Relaxed structures: P-3m1 MgI2(0001) on R-3m RbNdS2(0001)

2 cells of MgI2(0001) on 2 of RbNdS2(0001), with [11-20] along [11-20]; the film is strained by +1.0% and +1.0% in the plane and −0.3% along its normal. The learned potential PET-MAD placed the film on the substrate, for up to three pairs of terminations. DFT then relaxed up to 6 Å on each side of the interface, with the rest of the substrate held and the rest of the film rigid, and the same atoms of each slab alone.

The interface (12 I, 6 Mg, 6 Nd, 6 Rb and 12 S atoms), relaxed in r2SCAN+rVV10:
42
Lattice="-2.0979 3.6337 0 -6.2937 -3.6337 0 0 0 56" pbc="T T F"
Rb -4.227 -0.017 6.851
S -2.127 -1.225 8.841
S -6.28 -1.2 8.89
Nd -2.087 1.22 10.395
Nd -4.216 -2.43 10.468
S -4.178 0.014 12.009
S -0.024 -0.011 12.007
Rb -6.294 -1.211 14.264
Rb -2.098 -1.211 14.264
S -4.196 -2.422 16.557
S -2.098 1.211 16.557
Nd -4.196 0 18.083
Nd 0 0 18.083
S -6.294 -1.211 19.608
S -2.098 -1.211 19.608
Rb -4.196 -2.422 21.901
Rb -2.098 1.211 21.901
S -6.274 -3.621 24.197
S -4.216 -0.011 24.19
Nd -2.079 -1.2 25.687
Nd -6.315 -1.223 25.752
S -2.111 1.204 27.224
S -4.18 -2.412 27.264
Rb -4.166 0.018 29.194
I -2.028 1.253 32.235
I -4.153 -2.397 32.254
Mg -6.247 -1.183 33.925
Mg -2.032 -1.172 33.889
I -6.24 -3.602 35.569
I -4.136 0.036 35.554
I -4.134 -2.386 39.1
I -2.036 1.248 39.1
Mg -6.235 -1.174 40.754
Mg -2.039 -1.174 40.754
I -6.234 -3.597 42.406
I -4.136 0.037 42.406
I -6.223 1.25 45.925
I -2.028 1.25 45.925
Mg -6.225 -1.172 47.573
Mg -2.029 -1.172 47.573
I -8.324 0.038 49.212
I -4.129 0.038 49.212

The slab of R-3m RbNdS2(0001) alone (6 Nd, 6 Rb and 12 S atoms), relaxed in r2SCAN+rVV10:
24
Lattice="-2.0979 3.6337 0 -6.2937 -3.6337 0 0 0 35.84" pbc="T T F"
Rb -4.227 -0.017 6.69
S -6.28 -1.2 8.729
S -2.127 -1.225 8.68
Nd -2.087 1.22 10.234
Nd -4.216 -2.43 10.307
S -4.178 0.014 11.848
S -0.024 -0.011 11.847
Rb -6.294 -1.211 14.103
Rb -2.098 -1.211 14.103
S -4.196 -2.422 16.396
S -2.098 1.211 16.396
Nd -4.196 0 17.922
Nd 0 0 17.922
S -6.294 -1.211 19.447
S -2.098 -1.211 19.447
Rb -4.196 -2.422 21.741
Rb -2.098 1.211 21.741
S -6.271 -3.619 24.044
S -4.22 -0.012 24.031
Nd -2.081 -1.2 25.527
Nd -6.316 -1.222 25.6
S -4.175 -2.408 27.115
S -2.117 1.202 27.062
Rb -4.162 0.022 29.057

The strained slab of P-3m1 MgI2(0001) alone (12 I and 6 Mg atoms), relaxed in r2SCAN+rVV10:
18
Lattice="-2.0979 3.6337 0 -6.2937 -3.6337 0 0 0 30.24" pbc="T T F"
I -4.134 -2.384 6.661
I -2.037 1.25 6.661
Mg -6.232 -1.171 8.306
Mg -2.037 -1.17 8.304
I -6.233 -3.598 9.954
I -4.134 0.037 9.954
I -4.13 -2.385 13.466
I -2.032 1.249 13.466
Mg -6.231 -1.173 15.121
Mg -2.035 -1.173 15.121
I -6.23 -3.596 16.773
I -4.132 0.038 16.773
I -6.219 1.251 20.292
I -2.024 1.251 20.292
Mg -6.221 -1.17 21.94
Mg -4.123 2.463 21.94
I -8.32 0.039 23.579
I -4.125 0.039 23.579
